Relaxed structures from a DFT study of these cases, among others:
- a bilayer of PtSSe (S-Pt-Se from the bottom) on H-MoTe2 in AbA BcA stacking; sites lettered from the bottom, anions in capitals, strained to a common lattice
- a bilayer of PtSSe (S-Pt-Se from the bottom) on H-MoTe2 in AbA CaB stacking; sites lettered from the bottom, anions in capitals, strained to a common lattice
- a bilayer of PtSSe (S-Pt-Se from the bottom) on H-MoTe2 midway between AbA BcA and AbA CaB stacking; sites lettered from the bottom, anions in capitals, strained to a common lattice
- a bilayer of PtSSe (S-Pt-Se from the bottom) on H-MoTe2 in AbA AbC stacking; sites lettered from the bottom, anions in capitals, strained to a common lattice
- a bilayer of PtSSe (S-Pt-Se from the bottom) on H-MoTe2 sliding from AbA BcA to AbA CaB stacking; sites lettered from the bottom, anions in capitals, strained to a common lattice
- a bilayer of PtSSe (S-Pt-Se from the bottom) on H-MoTe2 with its upper layer shifted 1/6 of the cell's long diagonal from AbA AbC stacking; sites lettered from the bottom, anions in capitals, strained to a common lattice
- a bilayer of PtSSe (S-Pt-Se from the bottom) on H-MoTe2 with its upper layer shifted 5/12 of the cell's long diagonal from AbA AbC stacking; sites lettered from the bottom, anions in capitals, strained to a common lattice
- a bilayer of PtSSe (S-Pt-Se from the bottom) on H-MoTe2 with its upper layer shifted 7/12 of the cell's long diagonal from AbA AbC stacking; sites lettered from the bottom, anions in capitals, strained to a common lattice

They can include metastable forms, forms that only their symmetry keeps from distorting, and reference structures, such as a clean host or a free molecule. Many lattices were held, and may come from another functional.

A free-standing sheet (1 Mo, 1 Pt, 1 S, 1 Se and 2 Te atoms), relaxed in r2SCAN+rVV10:
6
Lattice="3.0927 -1.7856 0 3.0927 1.7856 0 0 0 24" pbc="T T F"
Te 0 0 6.923
Mo 2.062 0 8.708
Te 0 0 10.495
S 0 0 14.458
Pt 2.062 0 15.702
Se 4.124 0 17.077

A free-standing sheet (1 Mo, 1 Pt, 1 S, 1 Se and 2 Te atoms), relaxed in r2SCAN+rVV10 with the layers' lateral shift held:
6
Lattice="3.0927 -1.7856 0 3.0927 1.7856 0 0 0 24" pbc="T T F"
Te 0.005 0 7.092
Mo 2.062 0 8.877
Te 6.18 0 10.664
S 1.035 0 14.29
Pt 3.09 0 15.533
Se 5.153 0 16.909

A free-standing sheet (1 Mo, 1 Pt, 1 S, 1 Se and 2 Te atoms), relaxed in r2SCAN+rVV10:
6
Lattice="3.0927 -1.7856 0 3.0927 1.7856 0 0 0 24" pbc="T T F"
Te 0 0 7.359
Mo 2.062 0 9.144
Te 0 0 10.929
S 2.062 0 14.025
Pt 4.124 0 15.264
Se 0 0 16.644

A free-standing sheet (1 Mo, 1 Pt, 1 S, 1 Se and 2 Te atoms), relaxed in r2SCAN+rVV10 with the layers' lateral shift held:
6
Lattice="3.0927 -1.7856 0 3.0927 1.7856 0 0 0 24" pbc="T T F"
Te 6.182 0 7.305
Mo 2.062 0 9.09
Te 0.003 0 10.875
S 2.574 0 14.078
Pt 4.642 0 15.319
Se 0.516 0 16.697

A free-standing sheet (1 Mo, 1 Pt, 1 S, 1 Se and 2 Te atoms), relaxed in r2SCAN+rVV10 with the layers' lateral shift held:
6
Lattice="3.0927 -1.7856 0 3.0927 1.7856 0 0 0 24" pbc="T T F"
Te 6.184 0 7.256
Mo 2.062 0 9.041
Te 0.001 0 10.826
S 3.092 0 14.127
Pt 5.157 0 15.369
Se 1.03 0 16.746

A free-standing sheet (1 Mo, 1 Pt, 1 S, 1 Se and 2 Te atoms), relaxed in r2SCAN+rVV10 with the layers' lateral shift held:
6
Lattice="3.0927 -1.7856 0 3.0927 1.7856 0 0 0 24" pbc="T T F"
Te 0.001 0 7.268
Mo 2.062 0 9.054
Te 6.184 0 10.839
S 3.609 0 14.113
Pt 5.671 0 15.357
Se 1.545 0 16.733

A free-standing sheet (1 Mo, 1 Pt, 1 S, 1 Se and 2 Te atoms), relaxed in r2SCAN+rVV10:
6
Lattice="3.0927 -1.7856 0 3.0927 1.7856 0 0 0 24" pbc="T T F"
Te 0 0 7.296
Mo 2.062 0 9.082
Te 0 0 10.867
S 4.124 0 14.085
Pt 0 0 15.329
Se 2.062 0 16.706

A free-standing sheet (1 Mo, 1 Pt, 1 S, 1 Se and 2 Te atoms), relaxed in r2SCAN+rVV10 with the layers' lateral shift held:
6
Lattice="3.0927 -1.7856 0 3.0927 1.7856 0 0 0 24" pbc="T T F"
Te 6.181 0 7.079
Mo 2.061 0 8.865
Te 0.005 0 10.651
S 5.151 0 14.302
Pt 1.032 0 15.546
Se 3.095 0 16.921

A free-standing sheet (1 Mo, 1 Pt, 1 S, 1 Se and 2 Te atoms), relaxed in rev-vdW-DF2:
6
Lattice="3.094 -1.7863 0 3.094 1.7863 0 0 0 24" pbc="T T F"
Te 0 0 6.951
Mo 2.063 0 8.748
Te 0 0 10.548
S 0 0 14.398
Pt 2.063 0 15.653
Se 4.125 0 17.049

A free-standing sheet (1 Mo, 1 Pt, 1 S, 1 Se and 2 Te atoms), relaxed in rev-vdW-DF2 with the layers' lateral shift held:
6
Lattice="3.094 -1.7863 0 3.094 1.7863 0 0 0 24" pbc="T T F"
Te 0.006 0 7.117
Mo 2.063 0 8.914
Te 6.182 0 10.714
S 1.036 0 14.233
Pt 3.091 0 15.486
Se 5.155 0 16.884

A free-standing sheet (1 Mo, 1 Pt, 1 S, 1 Se and 2 Te atoms), relaxed in rev-vdW-DF2:
6
Lattice="3.094 -1.7863 0 3.094 1.7863 0 0 0 24" pbc="T T F"
Te 0 0 7.407
Mo 2.063 0 9.203
Te 0 0 11.002
S 2.063 0 13.945
Pt 4.125 0 15.194
Se 0 0 16.597

A free-standing sheet (1 Mo, 1 Pt, 1 S, 1 Se and 2 Te atoms), relaxed in rev-vdW-DF2 with the layers' lateral shift held:
6
Lattice="3.094 -1.7863 0 3.094 1.7863 0 0 0 24" pbc="T T F"
Te 6.184 0 7.35
Mo 2.063 0 9.146
Te 0.004 0 10.945
S 2.575 0 14.001
Pt 4.644 0 15.252
Se 0.516 0 16.654

A free-standing sheet (1 Mo, 1 Pt, 1 S, 1 Se and 2 Te atoms), relaxed in rev-vdW-DF2 with the layers' lateral shift held:
6
Lattice="3.094 -1.7863 0 3.094 1.7863 0 0 0 24" pbc="T T F"
Te 6.186 0 7.29
Mo 2.063 0 9.087
Te 0.001 0 10.885
S 3.093 0 14.06
Pt 5.159 0 15.313
Se 1.03 0 16.713

A free-standing sheet (1 Mo, 1 Pt, 1 S, 1 Se and 2 Te atoms), relaxed in rev-vdW-DF2 with the layers' lateral shift held:
6
Lattice="3.094 -1.7863 0 3.094 1.7863 0 0 0 24" pbc="T T F"
Te 0.001 0 7.302
Mo 2.063 0 9.1
Te 6.186 0 10.898
S 3.611 0 14.046
Pt 5.673 0 15.302
Se 1.545 0 16.701

A free-standing sheet (1 Mo, 1 Pt, 1 S, 1 Se and 2 Te atoms), relaxed in rev-vdW-DF2:
6
Lattice="3.094 -1.7863 0 3.094 1.7863 0 0 0 24" pbc="T T F"
Te 0 0 7.336
Mo 2.063 0 9.134
Te 0 0 10.931
S 4.125 0 14.011
Pt 0 0 15.269
Se 2.063 0 16.668

A free-standing sheet (1 Mo, 1 Pt, 1 S, 1 Se and 2 Te atoms), relaxed in rev-vdW-DF2 with the layers' lateral shift held:
6
Lattice="3.094 -1.7863 0 3.094 1.7863 0 0 0 24" pbc="T T F"
Te 6.183 0 7.107
Mo 2.062 0 8.904
Te 0.005 0 10.704
S 5.153 0 14.242
Pt 1.033 0 15.497
Se 3.096 0 16.895

A free-standing sheet (1 Mo, 1 Pt, 1 S, 1 Se and 2 Te atoms), relaxed in optB86b-vdW:
6
Lattice="3.0907 -1.7844 0 3.0907 1.7844 0 0 0 24" pbc="T T F"
Te 0 0 6.949
Mo 2.06 0 8.746
Te 0 0 10.547
S 0 0 14.397
Pt 2.06 0 15.654
Se 4.121 0 17.052

A free-standing sheet (1 Mo, 1 Pt, 1 S, 1 Se and 2 Te atoms), relaxed in optB86b-vdW with the layers' lateral shift held:
6
Lattice="3.0907 -1.7844 0 3.0907 1.7844 0 0 0 24" pbc="T T F"
Te 0.006 0 7.112
Mo 2.061 0 8.91
Te 6.175 0 10.71
S 1.035 0 14.235
Pt 3.088 0 15.49
Se 5.15 0 16.889

A free-standing sheet (1 Mo, 1 Pt, 1 S, 1 Se and 2 Te atoms), relaxed in optB86b-vdW:
6
Lattice="3.0907 -1.7844 0 3.0907 1.7844 0 0 0 24" pbc="T T F"
Te 0 0 7.399
Mo 2.06 0 9.196
Te 0 0 10.995
S 2.06 0 13.949
Pt 4.121 0 15.2
Se 0 0 16.605

A free-standing sheet (1 Mo, 1 Pt, 1 S, 1 Se and 2 Te atoms), relaxed in optB86b-vdW with the layers' lateral shift held:
6
Lattice="3.0907 -1.7844 0 3.0907 1.7844 0 0 0 24" pbc="T T F"
Te 6.177 0 7.343
Mo 2.06 0 9.14
Te 0.004 0 10.939
S 2.572 0 14.005
Pt 4.639 0 15.258
Se 0.515 0 16.661

A free-standing sheet (1 Mo, 1 Pt, 1 S, 1 Se and 2 Te atoms), relaxed in optB86b-vdW with the layers' lateral shift held:
6
Lattice="3.0907 -1.7844 0 3.0907 1.7844 0 0 0 24" pbc="T T F"
Te 6.18 0 7.283
Mo 2.061 0 9.081
Te 0.001 0 10.88
S 3.09 0 14.063
Pt 5.154 0 15.318
Se 1.029 0 16.72

A free-standing sheet (1 Mo, 1 Pt, 1 S, 1 Se and 2 Te atoms), relaxed in optB86b-vdW with the layers' lateral shift held:
6
Lattice="3.0907 -1.7844 0 3.0907 1.7844 0 0 0 24" pbc="T T F"
Te 0.001 0 7.296
Mo 2.061 0 9.094
Te 6.18 0 10.892
S 3.607 0 14.049
Pt 5.667 0 15.307
Se 1.543 0 16.708

A free-standing sheet (1 Mo, 1 Pt, 1 S, 1 Se and 2 Te atoms), relaxed in optB86b-vdW:
6
Lattice="3.0907 -1.7844 0 3.0907 1.7844 0 0 0 24" pbc="T T F"
Te 0 0 7.329
Mo 2.06 0 9.128
Te 0 0 10.926
S 4.121 0 14.015
Pt 0 0 15.273
Se 2.06 0 16.674

A free-standing sheet (1 Mo, 1 Pt, 1 S, 1 Se and 2 Te atoms), relaxed in optB86b-vdW with the layers' lateral shift held:
6
Lattice="3.0907 -1.7844 0 3.0907 1.7844 0 0 0 24" pbc="T T F"
Te 6.177 0 7.102
Mo 2.06 0 8.9
Te 0.005 0 10.7
S 5.148 0 14.244
Pt 1.032 0 15.5
Se 3.093 0 16.899

A free-standing sheet (1 Mo, 1 Pt, 1 S, 1 Se and 2 Te atoms), relaxed in LDA:
6
Lattice="3.0537 -1.7631 0 3.0537 1.7631 0 0 0 24" pbc="T T F"
Te 0 0 6.994
Mo 2.036 0 8.771
Te 0 0 10.55
S 0 0 14.402
Pt 2.036 0 15.631
Se 4.072 0 17.007

A free-standing sheet (1 Mo, 1 Pt, 1 S, 1 Se and 2 Te atoms), relaxed in LDA with the layers' lateral shift held:
6
Lattice="3.0537 -1.7631 0 3.0537 1.7631 0 0 0 24" pbc="T T F"
Te 0.005 0 7.185
Mo 2.036 0 8.962
Te 6.102 0 10.741
S 1.022 0 14.21
Pt 3.051 0 15.439
Se 5.089 0 16.817

A free-standing sheet (1 Mo, 1 Pt, 1 S, 1 Se and 2 Te atoms), relaxed in LDA:
6
Lattice="3.0537 -1.7631 0 3.0537 1.7631 0 0 0 24" pbc="T T F"
Te 0 0 7.53
Mo 2.036 0 9.305
Te 0 0 11.085
S 2.036 0 13.867
Pt 4.072 0 15.091
Se 0 0 16.476

A free-standing sheet (1 Mo, 1 Pt, 1 S, 1 Se and 2 Te atoms), relaxed in LDA with the layers' lateral shift held:
6
Lattice="3.0537 -1.7631 0 3.0537 1.7631 0 0 0 24" pbc="T T F"
Te 6.102 0 7.468
Mo 2.036 0 9.243
Te 0.005 0 11.023
S 2.541 0 13.928
Pt 4.584 0 15.154
Se 0.509 0 16.537

A free-standing sheet (1 Mo, 1 Pt, 1 S, 1 Se and 2 Te atoms), relaxed in LDA with the layers' lateral shift held:
6
Lattice="3.0537 -1.7631 0 3.0537 1.7631 0 0 0 24" pbc="T T F"
Te 6.105 0 7.393
Mo 2.036 0 9.17
Te 0.002 0 10.949
S 3.052 0 14.001
Pt 5.092 0 15.23
Se 1.016 0 16.611

A free-standing sheet (1 Mo, 1 Pt, 1 S, 1 Se and 2 Te atoms), relaxed in LDA with the layers' lateral shift held:
6
Lattice="3.0537 -1.7631 0 3.0537 1.7631 0 0 0 24" pbc="T T F"
Te 0.001 0 7.404
Mo 2.036 0 9.181
Te 6.106 0 10.959
S 3.564 0 13.989
Pt 5.599 0 15.221
Se 1.525 0 16.6

A free-standing sheet (1 Mo, 1 Pt, 1 S, 1 Se and 2 Te atoms), relaxed in LDA:
6
Lattice="3.0537 -1.7631 0 3.0537 1.7631 0 0 0 24" pbc="T T F"
Te 0 0 7.44
Mo 2.036 0 9.217
Te 0 0 10.995
S 4.072 0 13.951
Pt 0 0 15.185
Se 2.036 0 16.565

A free-standing sheet (1 Mo, 1 Pt, 1 S, 1 Se and 2 Te atoms), relaxed in LDA with the layers' lateral shift held:
6
Lattice="3.0537 -1.7631 0 3.0537 1.7631 0 0 0 24" pbc="T T F"
Te 6.103 0 7.171
Mo 2.035 0 8.948
Te 0.004 0 10.727
S 5.087 0 14.224
Pt 1.019 0 15.454
Se 3.055 0 16.831

A free-standing sheet (1 Mo, 1 Pt, 1 S, 1 Se and 2 Te atoms), relaxed in r2SCAN+rVV10 with the layers' lateral shift held:
6
Lattice="3.0927 -1.7856 0 3.0927 1.7856 0 0 0 24" pbc="T T F"
Te 3.092 1.781 7.18
Mo 2.062 -0.001 8.965
Te 3.093 -1.78 10.752
S 3.092 0.442 14.2
Pt 5.156 0.449 15.443
Se 1.03 0.448 16.819
